Relaxed structures from a DFT study of interstitial Cu at the Ga core of the 30° Shockley partial in GaAs (F-43m)

They can include metastable forms and reference structures, such as a clean host or a free molecule. Learned potentials proposed many of the starting structures, and made any amorphous part.

The defect in the dipole's cell (As288CuGa288, charge +1), relaxed in r2SCAN:
577
Lattice="21.4436 -19.6645 0.9696 20.3312 19.6645 -0.8532 0 0 16.0337" pbc="T T T"
As 12.493 9.404 -0.358
Ga 28.72 10.229 -0.287
As 17.195 6.134 -0.182
Ga 26.452 6.943 -0.199
As 19.488 9.397 -0.165
As 26.424 9.393 -0.208
Ga 14.828 10.211 -0.235
Ga 21.803 10.209 -0.158
As 14.854 12.674 -0.213
Ga 24.114 13.48 -0.153
As 21.912 2.853 -0.065
Ga 17.261 3.684 -0.115
Ga 24.214 3.675 -0.087
As 24.149 6.126 -0.147
Ga 19.515 6.943 -0.149
As 21.804 12.664 -0.127
Ga 17.187 13.484 -0.138
As 17.251 15.942 -0.056
As 24.136 15.934 -0.081
Ga 19.584 16.777 -0.028
As 12.97 -0.455 0.142
Ga 15.216 0.415 0.055
Ga 22.028 0.402 0.054
Ga 12.988 -2.915 0.287
Ga 26.856 -2.866 0.253
As 29.286 -6.95 0.41
As 31.63 -3.625 0.422
Ga 10.729 -6.301 0.467
Ga 31.614 -6.103 0.507
As 10.757 -3.893 0.474
As 8.391 -7.003 0.593
Ga 6.1 -2.899 0.716
Ga 33.979 -2.844 0.822
As 6.139 -0.425 0.856
Ga 3.902 0.445 0.961
As 34.035 -0.374 1.12
As 41.229 -0.424 1.093
Ga 38.948 0.42 1.15
As 4.22 2.886 1.199
Ga 6.582 3.687 1.265
As 6.636 6.144 1.369
Ga 34.479 3.769 1.49
As 34.523 6.205 1.526
Ga 8.982 6.926 1.559
Ga 11.328 10.243 1.622
As 11.428 2.81 1.683
As 32.182 3.006 1.679
As 13.69 6.13 1.723
Ga 29.903 7.003 1.673
As 29.89 9.44 1.692
As 9.583 -0.62 1.762
Ga 13.744 3.674 1.8
As 27.618 6.14 1.797
Ga 16.017 6.946 1.807
As 16 9.403 1.783
As 22.96 9.392 1.843
Ga 18.325 10.213 1.837
Ga 25.268 10.205 1.805
As 25.262 12.656 1.832
As 18.433 2.859 1.914
As 25.377 2.857 1.922
Ga 20.744 3.673 1.927
Ga 27.669 3.687 1.867
As 20.679 6.125 1.865
Ga 22.99 6.939 1.857
As 18.339 12.67 1.869
Ga 20.659 13.487 1.888
As 30 -0.422 2.001
Ga 25.507 0.406 2.035
As 20.709 15.944 1.969
Ga 23.026 16.776 1.953
As 16.28 -0.413 2.116
As 23.212 -0.42 2.062
Ga 11.767 0.397 2.076
Ga 18.578 0.411 2.074
As 18.736 -16.783 2.197
Ga 21.05 -15.951 2.168
As 21.108 -13.498 2.246
As 21.042 -3.684 2.195
Ga 16.41 -2.865 2.218
Ga 23.353 -2.871 2.201
Ga 16.5 -12.66 2.304
Ga 23.429 -12.682 2.259
As 16.502 -10.212 2.33
As 23.449 -10.226 2.289
Ga 18.812 -9.4 2.288
Ga 25.773 -9.417 2.335
As 25.763 -6.96 2.312
As 18.789 -6.949 2.273
Ga 14.156 -6.154 2.35
Ga 21.101 -6.136 2.259
As 14.117 -3.701 2.306
As 28.044 -3.687 2.299
Ga 30.362 -2.837 2.343
Ga 28.087 -6.144 2.387
Ga 9.556 -3.008 2.405
Ga 32.1 0.679 2.421
As 30.448 -10.263 2.488
Ga 11.874 -9.434 2.463
As 11.861 -6.993 2.493
As 32.79 -6.945 2.544
Ga 7.233 -6.198 2.612
Ga 35.128 -6.151 2.744
As 7.25 -3.754 2.666
Ga 7.493 0.416 2.743
As 35.179 -3.685 2.818
Ga 37.533 -2.888 2.916
As 2.833 -0.424 2.971
Ga 0.552 0.424 3.027
As 37.732 -0.425 3.098
Ga 35.457 0.432 3.198
As 7.797 2.828 3.258
As 35.607 2.893 3.445
Ga 10.171 3.586 3.609
As 10.164 6.071 3.596
Ga 33.375 7 3.555
Ga 31.071 3.859 3.698
As 31.047 6.27 3.681
Ga 12.493 6.928 3.702
As 12.494 9.402 3.653
Ga 28.734 10.228 3.718
As 14.929 2.855 3.848
As 17.19 6.127 3.828
Ga 26.46 6.954 3.806
As 19.489 9.395 3.843
As 26.43 9.403 3.799
Ga 14.824 10.222 3.772
As 14.842 12.688 3.794
As 21.916 2.855 3.942
As 28.835 2.863 3.856
Ga 17.255 3.673 3.899
Ga 24.215 3.675 3.92
As 24.157 6.128 3.86
Ga 19.512 6.94 3.861
Ga 21.806 10.211 3.851
As 21.816 12.668 3.88
Ga 17.175 13.493 3.871
Ga 24.129 13.489 3.854
As 24.18 15.948 3.925
Ga 28.891 0.383 4.026
As 17.227 15.952 3.954
Ga 19.557 16.778 3.981
As 19.766 -0.416 4.072
As 26.614 -0.425 4.083
Ga 15.061 0.411 4.09
Ga 22.058 0.405 4.057
As 22.187 -16.78 4.165
Ga 17.587 -15.951 4.215
Ga 24.516 -15.95 4.18
As 17.578 -3.687 4.219
As 24.527 -3.694 4.229
Ga 19.879 -2.867 4.19
As 12.735 -0.434 4.199
As 17.638 -13.496 4.29
As 24.584 -13.496 4.266
Ga 19.952 -12.677 4.258
Ga 26.917 -12.685 4.332
As 19.964 -10.222 4.289
Ga 15.349 -9.406 4.347
Ga 22.282 -9.409 4.289
As 15.328 -6.959 4.338
As 22.264 -6.955 4.273
Ga 17.632 -6.138 4.279
Ga 24.583 -6.147 4.3
Ga 12.941 -2.882 4.299
Ga 26.842 -2.87 4.268
As 13.049 -10.233 4.433
As 26.949 -10.224 4.353
As 29.294 -6.939 4.415
As 31.651 -3.591 4.413
Ga 29.283 -9.413 4.464
Ga 10.67 -6.138 4.484
Ga 31.623 -6.077 4.507
As 10.637 -3.659 4.498
As 8.383 -6.989 4.601
Ga 6.169 -2.9 4.718
Ga 34.03 -2.856 4.832
As 6.415 -0.437 4.814
Ga 4.09 0.418 4.933
Ga 32.235 0.653 4.908
As 41.128 -0.419 5.105
As 34.366 -0.433 5.223
Ga 38.836 0.423 5.167
As 4.25 2.875 5.197
Ga 6.598 3.678 5.258
As 6.647 6.139 5.365
Ga 34.502 3.773 5.483
As 34.533 6.208 5.538
As 32.224 2.985 5.643
Ga 8.987 6.928 5.56
Ga 11.327 10.251 5.628
As 11.386 2.787 5.714
As 13.678 6.113 5.737
Ga 29.897 7.015 5.711
As 29.888 9.449 5.714
Ga 13.725 3.65 5.818
Ga 27.663 3.691 5.84
As 27.614 6.144 5.805
Ga 16.009 6.938 5.814
As 15.996 9.398 5.786
Ga 18.323 10.211 5.841
Ga 25.268 10.2 5.815
As 25.256 12.649 5.847
As 18.441 2.859 5.922
As 25.373 2.858 5.932
Ga 20.751 3.673 5.936
As 20.682 6.125 5.872
Ga 22.993 6.937 5.864
As 22.959 9.389 5.851
As 18.339 12.669 5.869
Ga 20.66 13.489 5.889
Ga 23.03 16.784 5.943
As 30.234 -0.356 5.985
As 20.713 15.947 5.962
As 16.307 -0.418 6.065
As 23.191 -0.422 6.091
Ga 18.599 0.41 6.051
Ga 25.475 0.406 6.072
As 18.712 -16.782 6.206
Ga 21.033 -15.951 6.177
As 21.04 -3.685 6.21
Ga 16.413 -2.87 6.212
Ga 23.35 -2.872 6.214
As 21.1 -13.496 6.255
Ga 16.506 -12.657 6.312
Ga 23.422 -12.674 6.268
As 16.504 -10.21 6.343
As 23.449 -10.219 6.297
Ga 18.813 -9.399 6.3
Ga 25.776 -9.408 6.345
As 18.788 -6.948 6.288
As 25.774 -6.949 6.319
Ga 14.162 -6.157 6.344
Ga 21.099 -6.137 6.272
As 14.12 -3.706 6.284
As 28.071 -3.663 6.301
Ga 30.395 -2.793 6.335
Ga 11.627 0.386 6.272
Ga 11.875 -9.437 6.438
As 11.865 -6.997 6.434
Ga 28.101 -6.126 6.391
As 30.45 -10.261 6.493
As 32.787 -6.936 6.55
Ga 7.227 -6.211 6.631
Ga 9.523 -3.006 6.623
As 7.225 -3.771 6.712
Ga 35.126 -6.149 6.767
As 35.172 -3.687 6.858
Ga 37.524 -2.878 6.941
As 2.86 -0.413 6.902
Ga 7.351 0.436 6.943
Ga 0.568 0.426 6.972
As 37.706 -0.417 7.18
As 9.517 -0.613 7.252
Ga 35.424 0.462 7.283
As 7.759 2.855 7.286
As 35.604 2.913 7.465
Ga 10.149 3.604 7.631
As 10.155 6.083 7.607
Ga 33.371 7.008 7.562
Ga 31.075 3.746 7.676
As 31.069 6.193 7.678
Ga 12.489 6.933 7.71
As 12.493 9.407 7.658
Ga 28.721 10.23 7.73
As 17.195 6.135 7.834
Ga 26.455 6.94 7.819
As 26.425 9.391 7.81
Ga 14.828 10.214 7.78
As 14.854 12.677 7.8
Ga 28.989 0.45 7.946
As 14.949 2.853 7.854
As 28.812 2.891 7.854
Ga 17.261 3.684 7.902
Ga 24.22 3.673 7.933
As 24.151 6.124 7.872
Ga 19.515 6.945 7.867
As 19.487 9.398 7.85
Ga 21.803 10.21 7.858
As 21.803 12.665 7.888
Ga 17.186 13.488 7.876
Ga 24.113 13.481 7.862
As 24.135 15.935 7.934
As 21.917 2.853 7.956
As 17.25 15.946 7.955
Ga 19.582 16.78 7.986
As 19.734 -0.412 8.094
As 26.701 -0.411 8.057
Ga 15.215 0.415 8.073
Ga 22.038 0.402 8.083
As 22.19 -16.781 8.161
Ga 24.522 -15.953 8.175
Ga 17.584 -15.947 8.233
As 17.564 -3.681 8.231
As 24.542 -3.684 8.235
Ga 19.869 -2.863 8.201
As 12.97 -0.455 8.159
As 17.641 -13.492 8.302
As 24.587 -13.498 8.265
Ga 19.953 -12.675 8.269
Ga 26.922 -12.695 8.333
As 19.97 -10.22 8.298
Ga 22.287 -9.405 8.299
As 22.273 -6.951 8.281
Ga 17.621 -6.134 8.29
Ga 24.593 -6.139 8.307
Ga 12.988 -2.915 8.304
Ga 26.861 -2.861 8.267
As 13.028 -10.21 8.443
As 26.951 -10.231 8.359
Ga 15.339 -9.403 8.357
As 15.314 -6.953 8.35
As 29.292 -6.939 8.424
As 31.639 -3.591 8.422
Ga 29.283 -9.415 8.47
Ga 10.729 -6.301 8.484
Ga 31.62 -6.077 8.517
As 10.757 -3.893 8.491
As 8.391 -7.003 8.611
Ga 6.098 -2.898 8.732
Ga 33.996 -2.824 8.857
As 6.136 -0.424 8.869
Ga 3.897 0.445 8.972
As 41.224 -0.421 9.102
As 34.181 -0.372 9.249
Ga 38.94 0.42 9.154
As 4.219 2.887 9.214
Ga 6.581 3.688 9.281
As 6.636 6.145 9.385
Ga 34.498 3.764 9.507
As 34.53 6.202 9.544
Ga 8.982 6.928 9.575
Ga 11.327 10.249 9.637
As 11.428 2.81 9.7
As 32.194 3.02 9.691
As 13.689 6.131 9.739
Ga 29.906 7.006 9.69
As 29.891 9.443 9.71
As 9.58 -0.619 9.778
Ga 13.744 3.675 9.816
As 27.624 6.139 9.816
Ga 16.017 6.946 9.822
As 16 9.402 9.797
Ga 25.268 10.206 9.821
As 25.261 12.657 9.849
As 18.434 2.86 9.931
As 25.389 2.857 9.944
Ga 20.745 3.675 9.944
Ga 27.68 3.684 9.88
As 20.679 6.127 9.881
Ga 22.99 6.941 9.873
As 22.959 9.393 9.859
Ga 18.325 10.214 9.852
As 18.339 12.671 9.883
Ga 20.659 13.489 9.904
As 30.049 -0.417 10.009
As 20.709 15.945 9.983
Ga 23.025 16.777 9.968
As 16.28 -0.413 10.133
As 23.246 -0.415 10.088
Ga 11.765 0.397 10.092
Ga 18.577 0.411 10.092
Ga 25.554 0.406 10.066
As 18.733 -16.782 10.21
Ga 21.046 -15.951 10.182
As 21.049 -3.68 10.213
Ga 16.41 -2.865 10.235
Ga 23.362 -2.867 10.22
As 21.108 -13.497 10.262
Ga 16.504 -12.658 10.321
Ga 23.429 -12.68 10.275
As 16.505 -10.211 10.347
As 23.451 -10.224 10.305
Ga 18.815 -9.398 10.305
As 25.768 -6.956 10.328
As 18.792 -6.947 10.29
Ga 21.105 -6.133 10.277
As 14.118 -3.7 10.323
As 28.054 -3.681 10.314
Ga 32.182 0.657 10.26
Ga 25.775 -9.413 10.351
Ga 14.157 -6.153 10.367
Ga 28.093 -6.139 10.401
Ga 9.555 -3.007 10.422
Ga 30.375 -2.838 10.357
As 30.448 -10.26 10.503
Ga 11.876 -9.433 10.481
As 11.862 -6.992 10.51
As 32.792 -6.937 10.556
Ga 7.232 -6.197 10.629
As 7.249 -3.753 10.682
Ga 35.134 -6.158 10.764
As 35.194 -3.696 10.838
Ga 7.49 0.416 10.758
Ga 37.549 -2.89 10.938
As 2.834 -0.423 10.984
Ga 0.553 0.425 11.039
As 37.798 -0.434 11.142
Ga 35.529 0.398 11.201
As 7.795 2.828 11.273
As 35.624 2.874 11.463
Ga 10.17 3.586 11.625
As 10.163 6.071 11.612
Ga 33.386 7.003 11.571
Ga 31.09 3.871 11.713
As 31.056 6.279 11.697
Ga 12.492 6.928 11.717
As 12.494 9.402 11.667
Ga 28.734 10.23 11.735
As 17.189 6.127 11.844
Ga 26.46 6.954 11.822
As 26.43 9.404 11.815
Ga 14.826 10.215 11.789
As 14.846 12.679 11.813
As 14.928 2.855 11.864
As 28.856 2.883 11.884
Ga 17.253 3.674 11.914
Ga 24.217 3.677 11.935
As 24.157 6.129 11.876
Ga 19.511 6.941 11.877
As 19.488 9.396 11.859
Ga 21.805 10.213 11.866
As 21.815 12.669 11.896
Ga 17.179 13.485 11.89
Ga 24.129 13.49 11.87
As 24.18 15.948 11.941
As 21.918 2.856 11.957
As 17.235 15.943 11.975
Ga 19.564 16.776 12.001
As 19.77 -0.414 12.086
As 26.695 -0.412 12.123
Ga 15.058 0.412 12.106
Ga 22.064 0.406 12.069
Ga 28.993 0.418 12.058
As 22.185 -16.779 12.18
Ga 17.591 -15.951 12.234
Ga 24.515 -15.949 12.195
As 17.58 -3.685 12.236
As 24.542 -3.684 12.247
Ga 19.881 -2.865 12.206
As 12.733 -0.434 12.215
As 17.644 -13.495 12.307
As 24.585 -13.495 12.282
Ga 19.956 -12.675 12.275
Ga 26.917 -12.685 12.348
As 19.968 -10.219 12.306
Ga 22.286 -9.405 12.306
As 22.27 -6.95 12.29
Ga 17.634 -6.136 12.296
Ga 24.591 -6.14 12.317
Ga 12.94 -2.882 12.315
Ga 26.862 -2.864 12.288
As 26.95 -10.223 12.37
Ga 15.353 -9.403 12.364
As 15.33 -6.957 12.355
As 29.297 -6.937 12.432
As 31.654 -3.59 12.435
As 13.053 -10.23 12.451
Ga 29.284 -9.412 12.481
Ga 10.67 -6.136 12.501
Ga 31.627 -6.079 12.525
As 10.636 -3.658 12.514
As 8.383 -6.988 12.618
Ga 6.168 -2.9 12.735
Ga 32.325 0.715 12.735
Ga 34.038 -2.877 12.849
As 6.414 -0.436 12.83
Ga 4.089 0.419 12.949
As 41.159 -0.423 13.131
Ga 38.88 0.425 13.195
As 4.249 2.875 13.213
As 34.435 -0.453 13.258
Ga 6.597 3.677 13.274
As 6.646 6.138 13.382
Ga 34.529 3.774 13.493
As 34.542 6.209 13.555
Ga 8.987 6.926 13.576
Ga 11.327 10.247 13.644
As 11.386 2.786 13.731
As 32.245 2.998 13.667
Ga 29.898 7.015 13.727
As 29.888 9.449 13.73
Ga 13.724 3.65 13.834
As 13.677 6.113 13.753
As 27.614 6.147 13.822
Ga 16.009 6.936 13.831
As 15.996 9.395 13.805
Ga 25.267 10.201 13.831
As 18.439 2.859 13.936
As 25.372 2.859 13.947
Ga 20.748 3.674 13.949
Ga 27.66 3.695 13.864
As 20.68 6.126 13.888
Ga 22.991 6.939 13.879
As 22.958 9.39 13.867
Ga 18.323 10.208 13.86
As 25.256 12.65 13.863
As 18.341 12.665 13.889
Ga 20.662 13.487 13.908
As 20.716 15.944 13.983
Ga 23.033 16.783 13.962
As 16.304 -0.418 14.079
As 23.197 -0.421 14.1
As 30.344 -0.36 14.124
Ga 18.596 0.411 14.063
Ga 25.484 0.407 14.08
As 18.721 -16.779 14.225
Ga 21.039 -15.949 14.195
As 21.042 -3.683 14.226
Ga 16.412 -2.87 14.228
Ga 23.353 -2.871 14.229
As 21.104 -13.495 14.272
Ga 16.513 -12.653 14.328
Ga 23.425 -12.673 14.285
As 23.451 -10.218 14.314
Ga 18.816 -9.397 14.316
As 18.79 -6.946 14.304
As 25.776 -6.947 14.337
Ga 21.101 -6.135 14.288
As 14.12 -3.705 14.3
As 28.079 -3.662 14.324
Ga 11.627 0.386 14.289
As 16.507 -10.207 14.36
Ga 25.778 -9.407 14.362
Ga 14.161 -6.157 14.36
Ga 28.105 -6.128 14.41
Ga 30.413 -2.82 14.38
As 30.449 -10.263 14.51
Ga 11.875 -9.436 14.454
As 11.864 -6.997 14.45
As 32.787 -6.942 14.568
Ga 7.226 -6.21 14.648
Ga 9.523 -3.006 14.64
As 7.224 -3.771 14.729
Ga 35.129 -6.163 14.784
As 35.177 -3.702 14.874
As 2.87 -0.415 14.925
Ga 37.53 -2.892 14.961
Ga 0.582 0.425 14.999
Ga 7.35 0.436 14.961
Cu 32.604 0.076 15.136
As 37.749 -0.432 15.202
As 9.516 -0.613 15.27
Ga 35.491 0.471 15.302
As 7.758 2.855 15.302
As 35.614 2.92 15.491
Ga 10.149 3.603 15.648
As 10.154 6.082 15.624
Ga 33.369 7.007 15.576
Ga 31.067 3.74 15.704
As 31.067 6.189 15.693
Ga 12.489 6.931 15.727
As 14.949 2.853 15.871
As 28.802 2.888 15.873
Ga 28.953 0.445 15.996
As 19.727 -0.413 16.103
As 26.673 -0.418 16.074
As 22.194 -16.781 16.181
Ga 24.524 -15.953 16.194
As 17.562 -3.682 16.246
Ga 19.867 -2.864 16.215
Ga 17.596 -15.942 16.253
As 17.644 -13.49 16.32
As 24.587 -13.499 16.282
Ga 19.956 -12.674 16.287
As 19.971 -10.22 16.315
Ga 22.287 -9.406 16.316
As 22.271 -6.952 16.298
Ga 17.62 -6.135 16.306
Ga 24.591 -6.141 16.324
As 24.538 -3.687 16.252
Ga 26.921 -12.698 16.35
As 26.948 -10.234 16.376
Ga 15.338 -9.404 16.373
As 15.313 -6.954 16.366
As 13.027 -10.212 16.458
Ga 29.28 -9.422 16.488
